Relaxed crystal structures

HoIr2 (Fd-3m), relaxed in r2SCAN:
{"group": "Fd-3m", "origin": 2, "cell": {"a": 7.506}, "sites": [["Ho", "8a", 0.125, 0.125, 0.125], ["Ir", "16d", 0.5, 0.5, 0.5]]}

ScIr2 (R32), no spin, relaxed in r2SCAN:
{"group": "R32", "cell": {"a": 5.198, "c": 12.736}, "sites": [["Sc", "6c", 0, 0, 0.1245], ["Ir", "3b", 0, 0, 0.5], ["Ir", "9d", 0.5302, 0, 0]]}

ScIr2 (P63/mmc), relaxed in r2SCAN:
{"group": "P6_3/mmc", "cell": {"a": 5.207, "c": 16.924}, "sites": [["Sc", "4e", 0, 0, 0.0899], ["Sc", "4f", "1/3", "2/3", 0.8453], ["Ir", "4f", "1/3", "2/3", 0.1267], ["Ir", "6g", 0.5, 0, 0], ["Ir", "6h", 0.1616, 0.3232, 0.25]]}

ScRh2 (Fd-3m), relaxed in r2SCAN:
{"group": "Fd-3m", "origin": 2, "cell": {"a": 7.296}, "sites": [["Sc", "8a", 0.125, 0.125, 0.125], ["Rh", "16d", 0.5, 0.5, 0.5]]}

ScIr2 (P63/mmc), relaxed in r2SCAN:
{"group": "P6_3/mmc", "cell": {"a": 5.205, "c": 33.922}, "sites": [["Sc", "4e", 0, 0, 0.0471], ["Sc", "4f", "1/3", "2/3", 0.0772], ["Sc", "4f", "1/3", "2/3", 0.1692], ["Sc", "4f", "1/3", "2/3", 0.7026], ["Ir", "4f", "1/3", "2/3", 0.5627], ["Ir", "4e", 0, 0, 0.1885], ["Ir", "6g", 0.5, 0, 0], ["Ir", "12k", 0.833, 0.666, 0.1256], ["Ir", "6h", 0.1718, 0.3436, 0.25]]}

ScIr2 (Cmmm), relaxed in r2SCAN:
{"group": "Cmmm", "cell": {"a": 12.214, "b": 3.965, "c": 3.875}, "sites": [["Sc", "4g", 0.3467, 0, 0], ["Ir", "4h", 0.164, 0, 0.5], ["Ir", "2c", 0.5, 0, 0.5], ["Ir", "2a", 0, 0, 0]]}
